Relaxed surfaces of CaBi2O4 (P42/mbc)

Miller indices refer to the conventional cell with roughly a = 9.0 Å, c = 6.5 Å. A slab's termination, or an adsorbate's site, needn't be the most stable one. Unless it was free, the lattice is the bulk crystal's, which may come from another functional.

A (110) slab (16 Bi, 8 Ca and 32 O atoms), relaxed in r2SCAN with the first 20 atoms held:
56
Lattice="6.4803 0 0 0 12.9701 0 0 0 29.8054" pbc="T T F"
O 0 8.116 12.005
O 3.24 11.339 12.005
Bi 3.24 6.553 12.619
Bi 0 12.902 12.619
O 0 2.898 13.272
O 3.24 3.587 13.272
O 1.62 9.728 13.995
O 4.86 9.728 13.995
Bi 3.24 2.284 14.834
Bi 0 4.201 14.834
Bi 0 8.769 14.971
Bi 3.24 10.686 14.971
O 1.62 3.243 15.81
O 4.86 3.243 15.81
O 3.24 9.383 16.534
O 0 10.072 16.534
Bi 0 0.068 17.186
Bi 3.24 6.417 17.186
O 3.24 1.631 17.801
O 0 4.854 17.801
O 1.62 3.243 7.476
O 4.86 3.243 7.476
Bi 0 2.392 8.457
Bi 3.24 4.093 8.457
O 3.24 2.804 10.084
O 0 3.681 10.084
Bi 3.24 0.001 10.707
Bi 0 6.484 10.707
O 3.24 8.169 11.36
O 0 11.286 11.36
Ca 1.62 3.243 11.644
Ca 4.86 3.243 11.644
O 1.626 0.911 11.704
O 4.855 0.911 11.704
O 1.615 5.574 11.704
O 4.866 5.574 11.704
Ca 1.62 9.728 11.752
Ca 4.86 9.728 11.752
Ca 1.62 3.243 18.053
Ca 4.86 3.243 18.053
O 1.615 7.396 18.102
O 4.866 7.396 18.102
O 1.626 12.059 18.102
O 4.855 12.059 18.102
Ca 1.62 9.728 18.161
Ca 4.86 9.728 18.161
O 0 1.684 18.445
O 3.24 4.801 18.445
Bi 3.24 -0.001 19.099
Bi 0 6.486 19.099
O 0 9.289 19.721
O 3.24 10.166 19.721
Bi 3.24 8.877 21.348
Bi 0 10.578 21.348
O 1.62 9.728 22.329
O 4.86 9.728 22.329

A (100) slab (16 Bi, 8 Ca and 32 O atoms), relaxed in r2SCAN with the first 38 atoms held:
56
Lattice="6.4803 0 0 0 9.1712 0 0 0 34.646" pbc="T T F"
O 3.24 3.69 11.828
Bi 3.24 1.663 12.011
O 1.62 6.237 12.096
O 4.86 6.237 12.096
Bi 0 7.605 12.108
O 1.62 1.651 13.379
O 4.86 1.651 13.379
Bi 0 3.019 13.367
Bi 3.24 6.249 13.464
O 3.24 8.275 13.647
O 0 7.788 14.134
Ca 1.62 0 15.03
Ca 4.86 0 15.03
O 0 1.383 15.926
O 3.24 0.896 16.413
Bi 3.24 2.922 16.597
Bi 0 6.152 16.693
O 1.62 7.52 16.681
O 4.86 7.52 16.681
Bi 0 1.566 17.953
O 1.62 2.935 17.965
O 4.86 2.935 17.965
Bi 3.24 7.508 18.049
O 3.24 5.481 18.233
O 0 5.969 18.72
Ca 1.62 4.586 19.616
Ca 4.86 4.586 19.616
O 0 3.202 20.512
O 3.24 3.69 20.999
Bi 3.24 1.663 21.182
O 1.62 6.237 21.267
O 4.86 6.237 21.267
Bi 0 7.605 21.279
Bi 0 3.019 22.538
O 1.62 1.651 22.55
O 4.86 1.651 22.55
Bi 3.24 6.249 22.635
O 3.24 8.275 22.818
Bi 0 6.77 7.661
O 1.597 8.023 8.091
O 4.883 8.023 8.091
O 3.24 5.593 9.246
Bi 3.24 7.646 9.316
O 0 5.815 9.484
Ca 1.615 4.644 10.463
Ca 4.865 4.644 10.463
O 0 3.262 11.35
O 0 7.847 23.296
Ca 1.615 0.058 24.183
Ca 4.865 0.058 24.183
O 0 1.229 25.162
Bi 3.24 3.061 25.33
O 3.24 1.007 25.4
O 1.597 3.437 26.556
O 4.883 3.437 26.556
Bi 0 2.184 26.985

A (210) slab (24 Bi, 12 Ca and 48 O atoms), relaxed in r2SCAN with the first 48 atoms held:
84
Lattice="6.4803 0 0 0 20.5075 0 0 0 31.1242" pbc="T T F"
O 1.62 2.215 12.186
O 4.86 2.215 12.186
Bi 0 12.399 12.234
O 3.24 4.732 12.661
Bi 3.24 14.218 12.841
O 0 19.671 12.867
O 3.24 20.325 13.085
O 0 4.514 13.315
Bi 3.24 2.838 13.404
Ca 1.62 6.152 13.498
Ca 4.86 6.152 13.498
Bi 3.24 9.467 13.592
O 0 7.79 13.681
O 3.24 12.487 13.911
O 0 13.141 14.129
Bi 3.24 18.594 14.155
O 3.24 7.572 14.335
O 1.62 10.089 14.81
O 4.86 10.089 14.81
Bi 0 20.413 14.762
Bi 0 8.86 15.411
O 1.62 19.195 15.384
O 4.86 19.195 15.384
Ca 1.62 12.304 15.549
Ca 4.86 12.304 15.549
O 1.62 5.414 15.713
O 4.86 5.414 15.713
Bi 0 15.749 15.686
Bi 0 4.196 16.336
O 1.62 14.52 16.287
O 4.86 14.52 16.287
O 3.24 17.037 16.763
Bi 3.24 6.015 16.942
O 0 11.468 16.969
O 3.24 12.122 17.187
O 0 16.819 17.417
Bi 3.24 15.142 17.505
Ca 1.62 18.457 17.599
Ca 4.86 18.457 17.599
Bi 3.24 1.264 17.694
O 0 20.095 17.782
O 3.24 4.284 18.012
O 0 4.938 18.23
Bi 3.24 10.391 18.257
O 3.24 19.877 18.436
O 1.62 1.886 18.912
O 4.86 1.886 18.912
Bi 0 12.21 18.863
O 1.594 2.111 7.87
O 4.886 2.111 7.87
Bi 0 0.805 8.035
Bi 3.24 2.316 9.13
O 3.24 0.421 9.953
O 0 0.794 10.107
Ca 1.616 0.056 11.448
Ca 4.864 0.056 11.448
Bi 0 3.404 11.557
O 1.618 13.611 11.662
O 4.862 13.611 11.662
O 1.615 10.95 19.493
O 4.865 10.95 19.493
Bi 0 0.722 19.563
Ca 1.619 4.105 19.678
Ca 4.861 4.105 19.678
Bi 0 7.576 19.868
O 1.636 6.335 20.408
O 4.845 6.335 20.408
O 0 3.112 20.964
Bi 3.24 13.465 21.144
O 3.24 3.889 21.272
O 3.24 8.753 21.354
O 0 8.691 21.556
Bi 3.24 6.743 21.737
Ca 1.623 10.299 21.722
Ca 4.857 10.299 21.722
O 0 11.817 22.001
O 1.585 14.438 21.968
O 4.896 14.438 21.968
Bi 3.24 2.07 22.267
O 3.24 11.768 22.284
Bi 0 3.641 22.971
Bi 0 13.601 23.016
O 1.616 2.46 23.508
O 4.864 2.46 23.508

A (111) slab (24 Bi, 12 Ca and 48 O atoms), relaxed in r2SCAN:
84
Lattice="11.2297 0 0 3.7396 10.5887 0 0 0 28.675" pbc="T T F"
O 4.856 9.898 7.851
O 6.46 1.36 8.473
Ca 8.549 2.119 8.538
O 10.912 2.329 8.527
Bi 5.332 3.068 8.523
Ca 4.797 7.733 8.528
O 13.089 10.476 8.482
O 7.233 4.114 8.664
O 7.256 7.382 8.678
Bi 12.22 8.648 9.025
Bi 11.301 0.301 9.241
Bi 7.37 9.469 9.23
O 2.773 7.769 9.426
O 2.095 4.049 9.642
Bi 11.3 4.14 9.558
O 5.041 5.69 9.57
Bi 7.032 5.737 9.992
O 5.682 8.881 10.45
O 4.963 2.57 10.539
Ca 6.595 0.754 10.787
O 8.517 2.058 10.759
Ca 3.076 5.862 10.807
O 8.657 9.746 10.754
O 11.814 9.371 10.95
Bi 2.916 2.389 11.157
O 11.104 3.327 11.487
O 12.118 6.39 11.647
Bi 9.907 1.699 12.208
O 3.071 4.002 12.373
Bi 5.034 8.959 12.493
O 4.029 7.039 12.612
Bi 11.941 8.145 12.673
O 2.931 0.886 12.92
Ca 8.418 9.859 13.009
O 6.597 0.603 13.073
Ca 12.21 4.581 13.148
O 9.907 8.053 13.289
O 6.734 8.278 13.339
O 8.839 2.544 13.825
Bi 8.872 6.298 13.894
O 11.841 2.502 14.132
Bi 4.415 5.799 14.3
Bi 6.825 2.153 14.375
O 10.629 5.449 14.543
Bi 2.368 1.653 14.781
O 2.401 5.407 14.85
O 8.246 10.262 15.336
O 5.073 10.486 15.386
Ca 10.26 3.37 15.527
O 4.643 7.348 15.602
Ca 6.562 8.681 15.666
O 8.31 7.065 15.755
Bi 14.268 10.395 16.002
O 7.211 0.912 16.063
Bi 9.947 9.581 16.182
O 8.17 3.949 16.302
Bi 12.564 6.252 16.467
O 10.353 1.562 17.028
O 11.366 4.624 17.188
Bi 8.324 5.562 17.518
O 14.395 9.169 17.726
Ca 8.164 2.089 17.868
O 2.723 5.893 17.916
Ca 4.645 7.197 17.888
O 6.323 8.793 17.921
O 6.277 5.381 18.136
O 9.298 9.659 18.225
Bi 4.209 2.214 18.683
O 9.146 3.902 19.033
O 6.2 2.261 19.105
Bi 11.17 3.812 19.117
O 8.467 0.182 19.249
Bi 11.17 7.651 19.434
Bi 7.611 9.071 19.445
Bi 13.99 9.892 19.65
O 3.984 0.57 19.997
O 4.008 3.838 20.011
Ca 6.443 0.218 20.147
O 11.558 5.623 20.148
Ca 2.691 5.832 20.137
Bi 5.908 4.884 20.152
O 4.78 6.591 20.202
O 13.121 8.064 20.193
O 10.124 8.642 20.824
